Relaxed structures: P63/mmc WSe2(0001) on Fm-3m Rb2O(111)

9 cells of WSe2(0001) on 4 of Rb2O(111), with [2-1-10] along [10-1]; the film is strained by −4.2% and −4.2% in the plane and +2.8% along its normal. The learned potential PET-MAD placed the film on the substrate, for up to three pairs of terminations. DFT then relaxed up to 6 Å on each side of the interface, with the rest of the substrate held and the rest of the film rigid, and the same atoms of each slab alone.

The interface (20 O, 40 Rb, 72 Se and 36 W atoms), relaxed in r2SCAN+rVV10:
168
Lattice="9.4834 0 0 -4.7417 8.2129 0 0 0 60.48" pbc="T T F"
Rb 2.376 1.365 7.838
Rb 7.118 1.365 7.838
Rb 0.005 5.471 7.838
Rb 4.747 5.471 7.838
O -0.007 2.737 9.007
O 4.735 2.737 9.007
O -2.378 6.844 9.007
O 2.364 6.844 9.007
Rb -2.368 4.105 9.955
Rb 2.374 4.105 9.955
Rb -4.739 8.211 9.955
Rb 0.003 8.211 9.955
Rb 0 2.737 11.92
Rb 4.742 2.737 11.92
Rb -2.371 6.843 11.92
Rb 2.371 6.843 11.92
O 0 0 12.901
O 4.742 0 12.901
O -2.371 4.106 12.901
O 2.371 4.106 12.901
Rb 2.371 1.369 13.869
Rb 7.113 1.369 13.869
Rb 0 5.475 13.869
Rb 4.742 5.475 13.869
Rb 0 0 15.805
Rb 4.742 0 15.805
Rb -2.371 4.106 15.805
Rb 2.371 4.106 15.805
O 2.371 1.369 16.773
O 7.113 1.369 16.773
O 0 5.475 16.773
O 4.742 5.475 16.773
Rb 0 2.738 17.741
Rb 4.742 2.738 17.741
Rb -2.371 6.844 17.741
Rb 2.371 6.844 17.741
Rb 2.371 1.369 19.677
Rb 7.113 1.369 19.677
Rb 0 5.475 19.677
Rb 4.742 5.475 19.677
O 0 2.738 20.645
O 4.742 2.738 20.645
O -2.371 6.844 20.645
O 2.371 6.844 20.645
Rb 4.739 0.02 21.634
Rb 2.386 4.099 21.632
Rb 7.096 4.099 21.634
Rb -4.736 8.206 21.64
Rb 0.001 2.758 23.577
Rb -2.341 6.827 23.602
Rb 2.347 6.832 23.583
Rb 4.736 2.744 23.671
O -2.354 4.106 24.448
O -4.737 8.207 24.439
O 0.005 8.204 24.447
O 2.354 4.115 24.452
Rb 2.297 1.337 25.645
Rb 7.171 1.336 25.613
Rb 0.017 5.455 25.696
Rb 4.732 5.556 25.651
Se 0.134 1.723 28.898
Se 3.305 1.723 28.924
Se 6.45 1.724 28.929
Se 4.878 4.447 28.923
Se -1.45 4.454 28.908
Se 1.718 4.455 28.904
Se -3.024 7.193 28.896
Se 0.135 7.2 28.908
Se 3.293 7.194 28.898
W 1.713 0.806 30.623
W 4.876 0.802 30.638
W 8.042 0.805 30.626
W 0.136 3.546 30.627
W 3.292 3.547 30.636
W 6.461 3.548 30.638
W -1.445 6.282 30.626
W 1.715 6.281 30.627
W 4.877 6.285 30.623
Se 0.136 1.719 32.347
Se -3.027 7.195 32.345
Se 3.297 7.194 32.346
Se 3.292 1.718 32.354
Se 6.461 1.717 32.355
Se -1.442 4.46 32.353
Se 1.712 4.459 32.353
Se 4.876 4.462 32.354
Se 0.135 7.19 32.353
Se 1.718 0.802 35.61
Se 4.879 0.802 35.61
Se 8.04 0.802 35.61
Se 0.137 3.54 35.61
Se 3.298 3.54 35.61
Se 6.459 3.54 35.61
Se -1.444 6.278 35.61
Se 1.718 6.278 35.61
Se 4.879 6.278 35.61
W 0.137 1.715 37.329
W 3.298 1.715 37.329
W 6.459 1.715 37.329
W -1.444 4.453 37.329
W 1.717 4.453 37.329
W 4.879 4.453 37.329
W -3.024 7.191 37.329
W 0.137 7.191 37.329
W 3.298 7.191 37.329
Se 1.718 0.803 39.047
Se 4.879 0.803 39.047
Se 8.04 0.803 39.047
Se 0.138 3.541 39.047
Se 3.299 3.541 39.047
Se 6.46 3.541 39.047
Se -1.443 6.278 39.047
Se 1.718 6.278 39.047
Se 4.879 6.278 39.047
Se 0.128 1.716 42.333
Se 3.289 1.716 42.333
Se 6.45 1.716 42.333
Se -1.452 4.454 42.333
Se 1.709 4.454 42.333
Se 4.87 4.454 42.333
Se -3.033 7.191 42.333
Se 0.128 7.191 42.333
Se 3.289 7.191 42.333
W 1.709 0.804 44.052
W 4.87 0.804 44.052
W 8.031 0.804 44.052
W 0.128 3.542 44.052
W 3.289 3.542 44.052
W 6.45 3.542 44.052
W -1.452 6.279 44.052
W 1.709 6.279 44.052
W 4.87 6.279 44.052
Se 0.129 1.716 45.77
Se 3.29 1.716 45.77
Se 6.451 1.716 45.77
Se -1.452 4.454 45.77
Se 1.71 4.454 45.77
Se 4.871 4.454 45.77
Se -3.032 7.191 45.77
Se 0.129 7.191 45.77
Se 3.29 7.191 45.77
Se 1.719 0.794 49.123
Se 4.88 0.794 49.123
Se 8.041 0.794 49.123
Se 0.139 3.531 49.123
Se 3.3 3.531 49.123
Se 6.461 3.531 49.123
Se -1.442 6.269 49.123
Se 1.719 6.269 49.123
Se 4.88 6.269 49.123
W 0.139 1.708 50.84
W 3.3 1.708 50.84
W 6.461 1.708 50.84
W -1.442 4.446 50.84
W 1.719 4.446 50.84
W 4.881 4.446 50.84
W -3.022 7.183 50.84
W 0.139 7.183 50.84
W 3.3 7.183 50.84
Se 1.723 0.795 52.563
Se 4.884 0.795 52.563
Se 8.046 0.795 52.563
Se 0.143 3.533 52.563
Se 3.304 3.533 52.563
Se 6.465 3.533 52.563
Se -1.438 6.271 52.563
Se 1.723 6.271 52.563
Se 4.884 6.271 52.563

The strained slab of P63/mmc WSe2(0001) alone (72 Se and 36 W atoms), relaxed in r2SCAN+rVV10:
108
Lattice="9.4834 0 0 -4.7417 8.2129 0 0 0 38.4" pbc="T T F"
Se 0.139 1.712 7.351
Se 3.3 1.712 7.351
Se 6.461 1.712 7.351
Se -1.442 4.449 7.351
Se 1.72 4.449 7.351
Se 4.881 4.449 7.351
Se -3.022 7.187 7.352
Se 0.139 7.187 7.351
Se 3.3 7.187 7.351
W 1.72 0.799 9.068
W 4.881 0.799 9.068
W 8.042 0.799 9.068
W 0.14 3.537 9.068
W 3.301 3.537 9.068
W 6.462 3.537 9.068
W -1.441 6.274 9.068
W 1.72 6.274 9.068
W 4.881 6.274 9.068
Se 0.139 1.712 10.786
Se 3.301 1.712 10.786
Se 6.462 1.712 10.786
Se -1.441 4.449 10.786
Se 1.719 4.449 10.786
Se 4.881 4.449 10.786
Se -3.022 7.187 10.786
Se 0.139 7.187 10.786
Se 3.301 7.187 10.786
Se 1.715 0.797 14.121
Se 4.876 0.797 14.121
Se 8.037 0.797 14.121
Se 0.134 3.535 14.121
Se 3.295 3.535 14.121
Se 6.456 3.535 14.121
Se -1.447 6.273 14.121
Se 1.715 6.273 14.121
Se 4.876 6.273 14.121
W 0.134 1.71 15.84
W 3.295 1.71 15.84
W 6.456 1.71 15.84
W -1.447 4.448 15.84
W 1.714 4.448 15.84
W 4.876 4.448 15.84
W -3.027 7.186 15.84
W 0.134 7.186 15.84
W 3.295 7.186 15.84
Se 1.715 0.798 17.558
Se 4.876 0.798 17.558
Se 8.037 0.798 17.558
Se 0.135 3.536 17.558
Se 3.296 3.536 17.558
Se 6.457 3.536 17.558
Se -1.446 6.273 17.558
Se 1.715 6.273 17.558
Se 4.876 6.273 17.558
Se 0.125 1.711 20.845
Se 3.286 1.711 20.845
Se 6.447 1.711 20.845
Se -1.455 4.449 20.845
Se 1.706 4.449 20.845
Se 4.867 4.449 20.845
Se -3.036 7.186 20.845
Se 0.125 7.186 20.845
Se 3.286 7.186 20.845
W 1.706 0.799 22.563
W 4.867 0.799 22.563
W 8.028 0.799 22.563
W 0.125 3.536 22.563
W 3.286 3.536 22.563
W 6.447 3.536 22.563
W -1.455 6.274 22.563
W 1.706 6.274 22.563
W 4.867 6.274 22.563
Se 0.126 1.711 24.281
Se 3.287 1.711 24.281
Se 6.448 1.711 24.281
Se -1.455 4.449 24.281
Se 1.707 4.449 24.281
Se 4.868 4.449 24.281
Se -3.035 7.186 24.281
Se 0.126 7.186 24.281
Se 3.287 7.186 24.281
Se 1.716 0.789 27.635
Se 4.877 0.789 27.635
Se 8.038 0.789 27.635
Se 0.136 3.526 27.635
Se 3.297 3.526 27.635
Se 6.458 3.526 27.635
Se -1.445 6.264 27.635
Se 1.716 6.264 27.635
Se 4.877 6.264 27.635
W 0.136 1.703 29.352
W 3.297 1.703 29.352
W 6.458 1.703 29.352
W -1.445 4.441 29.352
W 1.717 4.441 29.352
W 4.878 4.441 29.352
W -3.025 7.178 29.352
W 0.136 7.178 29.352
W 3.297 7.178 29.352
Se 1.72 0.79 31.074
Se 4.881 0.79 31.074
Se 8.043 0.79 31.074
Se 0.14 3.528 31.074
Se 3.301 3.528 31.074
Se 6.462 3.528 31.074
Se -1.441 6.266 31.074
Se 1.72 6.266 31.074
Se 4.881 6.266 31.074
